Relaxed structures: Fm-3m TiC(100) on P63/mmc Ti2InN(0001)

7 cells of TiC(100) on 8 of Ti2InN(0001), with [011] along [11-20]; the film is strained by +0.2% and −0.8% in the plane and +0.3% along its normal. The learned potential PET-MAD placed the film on the substrate, for up to three pairs of terminations. DFT then relaxed up to 6 Å on each side of the interface, with the rest of the substrate held and the rest of the film rigid, and the same atoms of each slab alone.

The interface (42 C, 16 In, 16 N and 74 Ti atoms), relaxed in r2SCAN+rVV10:
148
Lattice="3.0649 0 0 0 21.2345 0 0 0 38.4" pbc="T T F"
In 3.057 1.757 6.873
In 1.524 4.412 6.873
In 3.057 7.066 6.873
In 1.524 9.72 6.873
In 3.057 12.374 6.873
In 1.524 15.029 6.873
In 3.057 17.683 6.873
In 1.524 20.337 6.873
Ti 1.529 0.88 9.328
Ti 3.062 3.534 9.328
Ti 1.529 6.189 9.328
Ti 3.062 8.843 9.328
Ti 1.529 11.497 9.328
Ti 3.062 14.152 9.328
Ti 1.529 16.806 9.328
Ti 3.062 19.46 9.328
N 1.528 2.651 10.438
N 3.061 5.306 10.438
N 1.528 7.96 10.438
N 3.061 10.614 10.438
N 1.528 13.268 10.438
N 3.061 15.923 10.438
N 1.528 18.577 10.438
N 3.061 21.231 10.438
Ti 3.062 1.766 11.54
Ti 1.529 4.42 11.54
Ti 3.062 7.074 11.54
Ti 1.529 9.729 11.54
Ti 3.062 12.383 11.54
Ti 1.529 15.037 11.54
Ti 3.062 17.692 11.54
Ti 1.529 20.346 11.54
In 1.532 0.885 13.896
In 0 3.539 13.896
In 1.532 6.193 13.896
In 0 8.848 13.896
In 1.532 11.502 13.896
In 0 14.156 13.896
In 1.532 16.811 13.896
In 0 19.465 13.896
Ti 3.063 1.78 16.155
Ti 1.531 20.334 16.179
Ti 1.531 4.429 16.275
Ti 3.063 7.027 16.315
Ti 1.531 9.721 16.34
Ti 3.063 12.398 16.322
Ti 1.531 15.102 16.302
Ti 3.063 17.747 16.317
N 3.063 0.046 17.19
N 1.531 2.618 17.208
N 3.063 5.208 17.435
N 1.531 7.88 17.406
N 3.063 10.595 17.448
N 1.531 13.294 17.398
N 3.063 16.012 17.404
N 1.531 18.664 17.402
Ti 1.531 0.892 18.379
Ti 3.063 3.253 18.473
Ti 3.063 14.278 18.534
Ti 3.063 19.745 18.479
Ti 1.531 6.062 18.631
Ti 3.063 8.708 18.565
Ti 1.531 11.539 18.605
Ti 1.531 16.92 18.617
C 1.53 20.57 20.031
C 1.53 2.477 20.142
C 1.53 14.652 20.154
C 1.53 8.563 20.388
Ti 3.063 0.922 20.657
C 1.53 5.578 20.753
C 1.53 11.58 20.764
C 1.53 17.519 20.778
Ti 3.063 4.118 20.862
Ti 3.063 7.068 20.91
Ti 3.063 10.082 20.905
Ti 3.063 13.008 20.88
Ti 3.063 16.042 20.91
Ti 3.062 18.952 20.88
C 3.063 0.923 22.785
Ti 1.53 2.443 22.945
C 3.062 3.966 22.887
C 3.062 10.037 22.944
C 3.062 13.077 22.935
C 3.062 19.126 22.904
Ti 1.53 5.511 22.976
C 3.062 7.038 22.952
Ti 1.53 8.541 23.038
Ti 1.53 11.558 22.992
C 3.062 16.051 22.957
Ti 1.53 17.582 22.987
Ti 1.53 20.645 22.98
Ti 1.53 14.564 23.081
C 1.53 2.441 25.047
Ti 3.062 0.936 25.107
Ti 3.063 3.967 25.105
C 1.53 5.482 25.097
Ti 3.062 6.994 25.132
C 1.53 8.521 25.102
Ti 3.063 10.043 25.137
C 1.53 11.552 25.114
Ti 3.062 13.05 25.148
C 1.53 14.579 25.109
Ti 3.062 16.111 25.145
C 1.53 17.618 25.104
Ti 3.062 19.128 25.116
C 1.53 20.659 25.053
C 3.063 0.931 27.275
Ti 1.53 2.451 27.267
C 3.063 3.965 27.275
Ti 1.53 5.484 27.267
C 3.063 6.998 27.275
Ti 1.53 8.518 27.267
C 3.063 10.031 27.275
Ti 1.53 11.551 27.267
C 3.063 13.065 27.275
Ti 1.53 14.585 27.267
C 3.063 16.099 27.275
Ti 1.53 17.618 27.267
C 3.063 19.132 27.275
Ti 1.53 20.652 27.267
Ti 3.062 0.934 29.414
C 1.529 2.448 29.431
Ti 3.062 3.967 29.414
C 1.529 5.481 29.431
Ti 3.062 7.001 29.414
C 1.529 8.515 29.431
Ti 3.062 10.034 29.414
C 1.529 11.549 29.431
Ti 3.062 13.068 29.414
C 1.529 14.582 29.431
Ti 3.062 16.101 29.414
C 1.529 17.616 29.431
Ti 3.062 19.135 29.414
C 1.529 20.649 29.431
Ti 1.529 2.449 31.507
Ti 1.529 5.483 31.507
Ti 1.529 8.516 31.507
Ti 1.529 11.55 31.507
Ti 1.529 14.583 31.507
Ti 1.529 17.617 31.507
Ti 1.529 20.65 31.507
C 3.062 0.932 31.609
C 3.062 3.965 31.609
C 3.062 6.999 31.609
C 3.062 10.032 31.609
C 3.062 13.066 31.609
C 3.062 16.099 31.609
C 3.062 19.133 31.609

The strained slab of Fm-3m TiC(100) alone (42 C and 42 Ti atoms), relaxed in r2SCAN+rVV10:
84
Lattice="3.0649 0 0 0 21.2345 0 0 0 24" pbc="T T F"
C 1.529 2.45 6.562
C 1.529 5.483 6.562
C 1.529 8.517 6.562
C 1.529 11.55 6.562
C 1.529 14.584 6.562
C 1.529 17.617 6.563
C 1.529 20.651 6.562
Ti 3.061 0.933 6.666
Ti 3.061 3.967 6.666
Ti 3.061 7 6.666
Ti 3.061 10.034 6.666
Ti 3.061 13.067 6.666
Ti 3.061 16.101 6.666
Ti 3.061 19.134 6.666
C 3.061 0.933 8.744
C 3.061 3.967 8.744
C 3.061 7 8.744
C 3.061 10.034 8.744
C 3.061 13.067 8.743
C 3.061 16.101 8.743
C 3.061 19.134 8.743
Ti 1.529 2.45 8.776
Ti 1.529 5.484 8.776
Ti 1.529 8.517 8.776
Ti 1.529 11.551 8.776
Ti 1.529 14.584 8.777
Ti 1.529 17.618 8.777
Ti 1.529 20.651 8.776
Ti 3.061 0.933 10.924
C 1.529 2.45 10.908
Ti 3.061 3.966 10.924
C 1.529 5.483 10.908
Ti 3.061 7 10.924
C 1.529 8.517 10.908
Ti 3.061 10.034 10.924
C 1.529 11.55 10.908
Ti 3.061 13.067 10.924
C 1.529 14.584 10.908
Ti 3.061 16.101 10.924
C 1.529 17.617 10.908
Ti 3.061 19.134 10.924
C 1.529 20.651 10.908
C 3.062 0.931 13.088
Ti 1.529 2.451 13.08
C 3.062 3.965 13.088
Ti 1.529 5.485 13.08
C 3.062 6.998 13.088
Ti 1.529 8.518 13.08
C 3.062 10.032 13.088
Ti 1.529 11.552 13.08
C 3.062 13.065 13.088
Ti 1.529 14.585 13.08
C 3.062 16.099 13.088
Ti 1.529 17.619 13.08
C 3.062 19.132 13.088
Ti 1.529 20.652 13.08
Ti 3.061 0.934 15.227
C 1.528 2.448 15.245
Ti 3.061 3.968 15.227
C 1.528 5.482 15.245
Ti 3.061 7.001 15.227
C 1.528 8.515 15.245
Ti 3.061 10.035 15.227
C 1.528 11.549 15.245
Ti 3.061 13.068 15.227
C 1.528 14.582 15.245
Ti 3.061 16.102 15.227
C 1.528 17.616 15.245
Ti 3.061 19.135 15.227
C 1.528 20.649 15.245
Ti 1.528 2.45 17.32
Ti 1.528 5.483 17.32
Ti 1.528 8.517 17.32
Ti 1.528 11.55 17.32
Ti 1.528 14.584 17.32
Ti 1.528 17.617 17.32
Ti 1.528 20.651 17.32
C 3.061 0.932 17.422
C 3.061 3.966 17.422
C 3.061 6.999 17.422
C 3.061 10.033 17.422
C 3.061 13.066 17.422
C 3.061 16.1 17.422
C 3.061 19.133 17.422
